Relaxed point defects in Y2Si2O7 (P-1)

Each is one defect in a periodic cell, named by the atoms that it adds and removes. Nearby atoms may have rearranged, and its site needn't be the most stable one. Unless it was free, the lattice is the bulk crystal's, which may come from another functional.

Sc in place of one Si atom (O56ScSi15Y16, charge -1), loosely relaxed in r2SCAN:
88
Lattice="-6.3989 -6.6304 -0.0028 -6.8168 6.6374 0.0143 0.2058 0.9297 -11.9933" pbc="T T T"
O -4.811 1.515 -11.963
O -11.587 1.426 -11.891
O -6.375 -1.356 -10.99
O -6.579 5.276 -11.014
O -1.845 2.814 -10.879
O -8.439 2.777 -10.82
Y -4.219 -0.304 -10.671
Y -5.955 -3.622 -10.625
Y -10.873 -0.294 -10.644
Si -0.837 -0.167 -10.616
Si -7.425 -0.149 -10.594
Y -6.127 3 -10.606
O -3.96 -2.586 -10.486
O -4.166 4.106 -10.508
Si -9.715 2.999 -9.864
Si -3.111 3.037 -9.91
O -6.259 -5.783 -9.796
O -6.479 0.887 -9.772
O -8.715 -0.596 -9.75
O -2.097 -0.637 -9.744
O -3.972 1.723 -9.496
O -10.556 1.667 -9.432
O -8.99 -3.051 -8.352
O -4.591 -0.731 -8.362
O -5.893 -3.197 -8.322
O -11.168 -0.765 -8.263
O -9.215 3.532 -8.302
O -6.081 3.452 -8.265
Y -5.763 1.235 -7.673
Y -12.368 1.254 -7.699
Y -8.904 -0.783 -7.587
Y -2.375 -0.818 -7.554
O -1.406 1.27 -7.596
Si -5.434 -1.871 -7.508
O -8.025 1.289 -7.408
Si -5.673 4.766 -7.432
Si -2.429 2.414 -7.183
Si -9.104 2.428 -7.081
O -6.71 -0.988 -6.954
O -6.912 5.661 -6.856
O -3.828 1.744 -6.742
O -10.428 1.624 -6.611
O -4.349 -2.286 -6.371
O -4.677 4.338 -6.172
O -8.307 -3.422 -5.835
O -8.639 3.328 -5.758
O -2.452 -0.25 -5.441
O -9.186 -0.721 -5.346
O -6.309 2.077 -5.211
O -6.08 -4.72 -5.118
Si -10.538 -1.467 -4.865
Si -7.317 -3.806 -4.551
Sc -3.791 -1.451 -4.632
O -5.121 -0.091 -4.59
Si -7.555 2.868 -4.557
O -11.578 -0.327 -4.473
Y -4.029 1.745 -4.494
Y -0.599 -0.242 -4.355
Y -7.246 -0.264 -4.297
Y -10.691 1.72 -4.336
O -6.918 -2.462 -3.766
O -8.41 1.731 -3.718
O -1.793 1.762 -3.655
O -3.96 4.024 -3.683
O -7.193 4.186 -3.711
O -3.991 -2.979 -3.318
O -2.676 -0.891 -2.646
O -8.983 -0.783 -2.524
O -4.292 1.582 -2.283
O -6.503 0.039 -2.196
O -10.866 1.318 -2.163
O -6.84 6.673 -2.19
Si -9.868 -2.091 -2.114
Si -3.362 -2.241 -1.97
O -8.83 -3.158 -1.476
Y -6.848 -2.093 -1.38
Si -12.216 1.013 -1.361
Si -5.543 1.089 -1.407
Y -7.05 4.526 -1.368
Y -8.731 1.197 -1.289
Y -2.19 1.214 -1.347
O -9.02 3.454 -1.338
O -11.158 -1.868 -1.178
O -6.417 -4.368 -1.02
O -6.624 2.27 -0.99
O -4.562 -1.927 -0.942
O -1.573 -0.584 -0.067
O -8.113 -0.561 -0.047

Sc in place of one Si atom (O56ScSi15Y16, charge +1), loosely relaxed in r2SCAN:
88
Lattice="-6.3989 -6.6304 -0.0028 -6.8168 6.6374 0.0143 0.2058 0.9297 -11.9933" pbc="T T T"
O -8.025 0.306 -11.975
O -4.546 1.695 -11.93
O -6.409 -1.384 -10.961
O -6.551 5.304 -11.003
O -8.392 2.777 -10.844
O -1.859 2.799 -10.809
Y -10.821 -0.244 -10.692
Y -5.887 -3.609 -10.646
O -3.901 -2.506 -10.605
Y -4.243 -0.201 -10.566
Si -0.814 -0.14 -10.64
Y -6.089 3.077 -10.595
Si -7.424 -0.16 -10.547
O -4.123 4.164 -10.442
O -6.389 0.89 -9.851
Si -9.687 3.058 -9.94
O -6.247 -5.735 -9.833
Si -3.108 3.077 -9.824
O -8.697 -0.569 -9.674
O -2.079 -0.564 -9.736
O -10.602 1.765 -9.534
O -3.991 1.782 -9.385
O -9.185 3.567 -8.367
O -5.853 -3.155 -8.329
O -8.94 -3.063 -8.291
O -11.156 -0.717 -8.269
O -4.556 -0.705 -8.339
O -6.075 3.487 -8.249
Y -12.315 1.288 -7.754
Y -5.707 1.297 -7.697
Y -8.886 -0.803 -7.552
Y -2.296 -0.821 -7.575
O -7.958 1.26 -7.558
Si -5.447 -1.825 -7.524
O -1.348 1.238 -7.476
Si -5.639 4.803 -7.439
Si -8.984 2.422 -7.191
Si -2.369 2.412 -7.116
O -6.668 -0.947 -6.897
O -6.871 5.684 -6.817
O -10.343 1.661 -6.72
O -3.734 1.66 -6.665
O -4.348 -2.229 -6.366
O -4.597 4.348 -6.217
O -8.433 3.251 -5.886
O -8.217 -3.351 -5.833
O -9.149 -0.671 -5.299
O -2.551 -0.691 -5.27
O -6.005 -4.724 -5.135
O -6.243 1.911 -5.116
Si -10.482 -1.496 -4.878
Si -3.908 -1.53 -4.948
Si -7.5 2.817 -4.574
Si -7.273 -3.854 -4.548
O -11.524 -0.36 -4.474
O -4.961 -0.391 -4.533
Y -10.573 1.635 -4.51
Y -7.319 6.371 -4.465
Y -4.025 1.676 -4.449
Y -7.176 -0.318 -4.276
O -3.712 -2.792 -3.975
O -1.803 1.643 -3.799
O -6.895 -2.545 -3.676
O -8.388 1.692 -3.747
O -3.947 3.986 -3.711
O -7.163 4.158 -3.744
O -9.019 -0.818 -2.491
O -4.333 1.626 -2.334
O -11.05 1.668 -2.275
O -6.845 6.624 -2.289
Si -9.95 -2.118 -2.133
O -6.558 0.032 -2.108
Sc -3.768 -2.912 -1.969
O -4.056 -0.888 -1.766
Si -5.516 -5.596 -1.46
O -8.96 -3.198 -1.451
Si -5.476 1.032 -1.379
Y -7.025 4.474 -1.374
Y -7.091 -2.092 -1.34
Y -8.612 1.164 -1.267
O -8.869 3.345 -1.346
O -4.808 4.759 -1.182
O -6.52 -4.361 -1.009
Y -2.456 1.267 -0.999
O -6.565 2.2 -0.916
O -4.834 -1.689 -0.776
O -1.531 -0.58 -0.107
O -11.74 0.537 -0.038

Sc in place of one Si atom (O56ScSi15Y16, charge +3), loosely relaxed in r2SCAN:
88
Lattice="-6.3989 -6.6304 -0.0028 -6.8168 6.6374 0.0143 0.2058 0.9297 -11.9933" pbc="T T T"
O -4.935 1.401 -11.916
O -6.628 5.232 -11.026
O -6.399 -1.317 -10.918
O -8.519 2.835 -10.899
O -2.035 2.704 -10.834
O -4.06 -2.618 -10.651
Y -10.871 -0.36 -10.682
Si -0.816 -0.141 -10.723
Y -6.253 3.008 -10.56
Y -6.315 -3.55 -10.468
Y -4.403 -0.191 -10.495
Si -7.484 -0.136 -10.541
O -4.277 4.067 -10.447
O -6.246 -5.775 -9.87
O -2.181 -0.528 -9.949
Si -9.784 2.982 -9.924
Si -3.251 3.01 -9.813
O -8.776 -0.642 -9.736
O -6.522 0.878 -9.712
O -10.64 1.665 -9.553
O -4.096 1.706 -9.338
O -9.31 3.555 -8.38
O -5.962 -3.173 -8.268
O -9.062 -3.072 -8.3
O -11.219 -0.779 -8.23
O -4.594 -0.796 -8.213
O -6.187 3.461 -8.215
Y -2.309 -0.767 -7.727
Y -12.38 1.237 -7.729
Y -8.985 -0.78 -7.557
Y -5.794 1.284 -7.592
O -1.435 1.273 -7.574
O -8.054 1.253 -7.535
Si -5.547 -1.877 -7.405
Si -5.738 4.768 -7.397
Si -9.071 2.423 -7.182
Si -2.459 2.414 -7.11
O -6.769 -0.957 -6.829
O -6.967 5.71 -6.836
O -10.43 1.654 -6.722
O -3.804 1.672 -6.604
O -4.621 -2.414 -6.147
O -4.814 4.324 -6.093
O -8.518 3.252 -5.878
O -8.289 -3.385 -5.814
O -2.669 -0.751 -5.5
O -9.355 -0.652 -5.294
O -6.096 -4.799 -5.19
O -6.311 1.862 -5.149
Si -3.997 -1.503 -4.953
Si -10.661 -1.483 -4.791
Si -7.299 -3.871 -4.565
Si -7.559 2.77 -4.6
O -4.993 -0.352 -4.479
Y -0.731 -0.374 -4.527
Y -10.702 1.662 -4.531
Y -7.27 -0.366 -4.364
Y -4.111 1.717 -4.386
O -11.705 -0.365 -4.279
O -3.671 -2.619 -3.77
O -8.47 1.67 -3.782
O -6.904 -2.556 -3.723
O -1.778 1.632 -3.721
O -7.164 4.087 -3.747
O -4.04 3.972 -3.644
O -2.182 -0.794 -2.587
O -9.039 -0.858 -2.498
Si -3.177 -2.031 -2.276
O -10.876 1.52 -2.307
O -6.581 0.063 -2.23
O -4.258 1.447 -2.201
Si -9.96 -2.145 -2.088
O -11.457 0.359 -1.616
O -8.901 -3.184 -1.457
O -9.204 3.41 -1.469
Y -7.01 -2.054 -1.391
O -4.543 -1.919 -1.356
Si -5.567 1.025 -1.374
Y -8.646 1.075 -1.383
Y -7.042 4.392 -1.399
Y -2.122 1.298 -1.276
O -4.844 4.639 -1.115
O -6.646 2.229 -0.981
O -6.416 -4.206 -0.756
Sc -4.458 -3.898 -0.681
O -1.228 -0.487 -0.228
O -11.019 0.615 -0.243
O -8.139 -0.567 -0.012

Sc in place of one Si atom (O56ScSi15Y16, atomic moments summing to 0.8 μB), loosely relaxed in r2SCAN:
88
Lattice="-6.3989 -6.6304 -0.0028 -6.8168 6.6374 0.0143 0.2058 0.9297 -11.9933" pbc="T T T"
O -11.409 1.554 -11.953
O -6.565 5.288 -10.981
O -6.471 -1.384 -10.883
O -8.45 2.764 -10.796
O -1.861 2.785 -10.84
Y -10.862 -0.257 -10.657
Y -5.982 -3.614 -10.6
Y -4.301 -0.304 -10.552
Si -0.809 -0.14 -10.613
Y -6.159 3.05 -10.582
O -3.974 -2.559 -10.49
Si -7.473 -0.139 -10.533
O -4.176 4.11 -10.512
Si -9.738 3.012 -9.866
Si -3.13 3.042 -9.895
O -6.227 -5.772 -9.779
O -2.108 -0.583 -9.777
O -6.472 0.9 -9.78
O -8.769 -0.554 -9.69
O -4.027 1.75 -9.46
O -10.595 1.703 -9.409
O -5.929 -3.173 -8.308
O -9.023 -3.064 -8.332
O -4.602 -0.709 -8.309
O -6.116 3.471 -8.261
O -9.208 3.553 -8.313
O -11.165 -0.756 -8.221
Y -12.345 1.274 -7.672
Y -5.756 1.278 -7.68
Y -2.295 -0.824 -7.612
Si -5.507 -1.836 -7.524
Y -8.928 -0.811 -7.549
O -8.014 1.245 -7.483
O -1.408 1.257 -7.527
Si -5.7 4.781 -7.425
Si -2.429 2.422 -7.15
Si -9.028 2.424 -7.117
O -6.727 -0.955 -6.899
O -6.934 5.696 -6.877
O -3.794 1.698 -6.66
O -10.386 1.699 -6.608
O -4.437 -2.266 -6.368
O -4.741 4.292 -6.159
O -8.252 -3.337 -5.88
O -8.398 3.291 -5.874
O -2.646 -0.653 -5.394
O -9.265 -0.714 -5.301
O -6.072 -4.729 -5.147
O -6.276 1.852 -5.097
Si -3.962 -1.53 -4.994
Si -10.609 -1.514 -4.851
Si -7.309 -3.815 -4.59
Si -7.51 2.793 -4.561
O -11.654 -0.377 -4.461
O -5.018 -0.421 -4.512
Y -10.688 1.631 -4.386
Y -4.067 1.62 -4.43
Y -7.274 -0.324 -4.289
Y -0.706 -0.322 -4.278
O -3.765 -2.78 -4.008
O -1.846 1.726 -3.788
O -6.946 -2.511 -3.717
O -8.444 1.705 -3.746
O -4.015 3.976 -3.672
O -7.104 4.097 -3.716
O -2.253 -0.754 -2.607
O -9.061 -0.782 -2.5
O -4.264 1.444 -2.28
O -6.549 0.023 -2.203
O -13.061 0.191 -2.232
O -10.876 1.832 -2.165
Sc -3.348 -2.276 -2.094
Si -9.935 -2.111 -2.114
O -8.914 -3.201 -1.499
Si -5.329 -5.43 -1.379
Si -5.539 1.025 -1.41
Y -2.111 1.187 -1.365
Y -7.03 4.598 -1.391
Y -7.038 -2.064 -1.325
Y -8.73 1.24 -1.232
O -8.813 3.396 -1.211
O -11.179 -1.858 -1.139
O -6.428 -4.27 -0.952
O -6.531 2.228 -0.922
O -4.801 -1.766 -0.773
O -1.429 -0.51 -0.071
O -8.184 -0.57 0.007
O -4.965 0.425 -0.014

Sc in place of one Si atom (O56ScSi15Y16, charge +2, atomic moments summing to 0.9 μB), loosely relaxed in r2SCAN:
88
Lattice="-6.3989 -6.6304 -0.0028 -6.8168 6.6374 0.0143 0.2058 0.9297 -11.9933" pbc="T T T"
O -8.055 0.334 -11.968
O -4.638 1.677 -11.932
O -6.353 -1.304 -11.039
O -6.564 5.337 -11.005
O -8.226 -3.771 -10.87
O -8.385 2.811 -10.869
Y -10.82 -0.239 -10.681
Y -5.866 -3.576 -10.64
O -3.889 -2.469 -10.64
Si -7.411 -0.128 -10.555
Si -0.834 -0.12 -10.613
Y -6.103 3.107 -10.576
Y -4.231 -0.15 -10.517
O -4.117 4.173 -10.461
Si -9.677 3.089 -9.959
Si -3.074 3.099 -9.856
O -6.28 -5.693 -9.825
O -6.398 0.921 -9.828
O -8.664 -0.593 -9.678
O -2.08 -0.566 -9.695
O -10.608 1.8 -9.572
O -3.946 1.797 -9.406
O -9.184 3.576 -8.376
O -8.915 -3.066 -8.303
O -5.855 -3.125 -8.33
O -11.166 -0.702 -8.28
O -4.581 -0.68 -8.325
O -6.082 3.498 -8.261
Y -12.336 1.301 -7.761
Y -5.725 1.323 -7.68
Y -8.886 -0.815 -7.556
O -7.971 1.253 -7.55
Si -5.453 -1.808 -7.5
Y -2.311 -0.827 -7.539
O -1.351 1.228 -7.447
Si -5.647 4.814 -7.447
Si -8.993 2.427 -7.2
Si -2.372 2.411 -7.118
O -6.67 -0.946 -6.838
O -6.875 5.68 -6.803
O -10.364 1.679 -6.746
O -3.738 1.651 -6.666
O -4.329 -2.209 -6.362
O -4.594 4.341 -6.24
O -8.442 3.239 -5.88
O -8.227 -3.365 -5.818
O -9.189 -0.647 -5.3
O -2.565 -0.715 -5.211
O -6.013 -4.747 -5.099
O -6.234 1.907 -5.103
Si -3.917 -1.575 -4.907
Si -10.496 -1.527 -4.888
Y -10.544 1.549 -4.559
Si -7.502 2.81 -4.568
Si -7.279 -3.858 -4.53
Y -4.018 1.634 -4.453
Y -7.33 6.362 -4.466
O -11.547 -0.414 -4.437
O -4.956 -0.44 -4.44
Y -7.179 -0.332 -4.301
O -3.777 -2.867 -3.951
O -6.895 -2.542 -3.67
O -8.381 1.672 -3.744
O -1.816 1.659 -3.748
O -3.929 3.95 -3.727
O -7.187 4.151 -3.726
O -8.981 -0.853 -2.499
O -0.149 0.041 -2.258
O -10.954 1.447 -2.289
O -4.293 1.542 -2.306
Si -9.967 -2.12 -2.157
O -6.515 0.039 -2.097
Sc -3.931 -3.149 -1.98
O -3.72 -0.995 -1.672
Si -12.308 0.996 -1.456
O -8.972 -3.185 -1.436
Y -7.131 -2.052 -1.352
Si -5.521 1.119 -1.362
O -8.997 3.33 -1.379
Y -7.104 4.489 -1.366
Y -8.619 1.148 -1.298
O -4.855 4.781 -1.256
O -6.282 -4.219 -1.113
Y -2.361 1.288 -1.086
O -6.598 2.279 -0.954
O -4.65 -1.592 -0.858
O -1.608 -0.578 -0.074
O -11.826 0.504 -0.013

Sc in place of one Si atom (O56ScSi15Y16, charge -2, atomic moments summing to 0.6 μB), loosely relaxed in r2SCAN:
88
Lattice="-6.3989 -6.6304 -0.0028 -6.8168 6.6374 0.0143 0.2058 0.9297 -11.9933" pbc="T T T"
O -4.795 1.507 -11.977
O -11.655 1.418 -11.889
O -6.353 -1.349 -11.006
O -6.583 5.283 -11.014
O -8.23 -3.793 -10.871
O -8.414 2.782 -10.812
Y -10.882 -0.27 -10.652
Y -4.183 -0.305 -10.687
Y -5.938 -3.628 -10.623
Si -7.413 -0.154 -10.616
Si -0.852 -0.176 -10.59
Y -6.11 2.997 -10.617
O -3.941 -2.59 -10.493
O -4.163 4.122 -10.521
Si -9.695 2.998 -9.863
Si -3.109 3.054 -9.917
O -6.271 -5.787 -9.785
O -8.703 -0.601 -9.77
O -6.491 0.899 -9.788
O -2.087 -0.676 -9.699
O -10.544 1.666 -9.451
O -3.975 1.738 -9.524
O -4.611 -0.707 -8.399
O -5.884 -3.177 -8.324
O -9.021 -3.04 -8.346
O -11.161 -0.763 -8.263
O -9.221 3.523 -8.295
O -6.087 3.457 -8.29
Y -5.804 1.244 -7.685
Y -12.412 1.272 -7.659
O -1.469 1.272 -7.655
Y -8.916 -0.77 -7.606
Si -5.423 -1.848 -7.521
Y -2.378 -0.831 -7.511
Si -5.686 4.77 -7.45
O -8.056 1.292 -7.393
Si -2.48 2.402 -7.192
O -6.702 -0.978 -6.95
Si -9.128 2.439 -7.048
O -6.922 5.676 -6.9
O -3.882 1.722 -6.772
O -10.459 1.659 -6.584
O -4.294 -2.206 -6.405
O -4.711 4.316 -6.186
O -8.413 -3.468 -5.809
O -8.603 3.371 -5.775
O -6.153 -4.679 -5.436
O -9.173 -0.779 -5.383
O -2.443 -0.188 -5.403
O -6.327 2.043 -5.202
Si -10.527 -1.503 -4.888
Si -7.29 -3.834 -4.602
Sc -3.741 -1.451 -4.623
O -5.085 -0.112 -4.567
Si -7.567 2.859 -4.55
O -11.573 -0.377 -4.478
Y -3.985 1.732 -4.516
Y -7.239 -0.249 -4.337
Y -0.557 -0.2 -4.289
Y -10.891 1.738 -4.268
O -6.891 -2.467 -3.848
O -8.429 1.723 -3.724
O -1.754 1.76 -3.654
O -3.953 4.001 -3.692
O -7.19 4.168 -3.69
O -3.985 -2.95 -3.294
O -2.66 -0.888 -2.628
O -8.935 -0.827 -2.554
O -4.259 1.566 -2.297
O -6.49 0.043 -2.211
Si -9.85 -2.109 -2.129
O -10.782 1.258 -2.066
O -6.881 6.611 -2.085
Si -3.345 -2.239 -1.949
O -8.815 -3.174 -1.485
Y -6.836 -2.109 -1.421
Si -12.217 1.022 -1.392
Si -5.513 1.081 -1.425
Y -7.044 4.502 -1.355
Y -8.682 1.181 -1.347
Y -2.166 1.202 -1.33
O -9.007 3.45 -1.321
O -11.136 -1.871 -1.192
O -6.414 -4.361 -1.007
O -6.583 2.268 -0.996
O -4.556 -1.923 -0.937
O -8.102 -0.571 -0.07
O -1.67 -0.609 -0.013
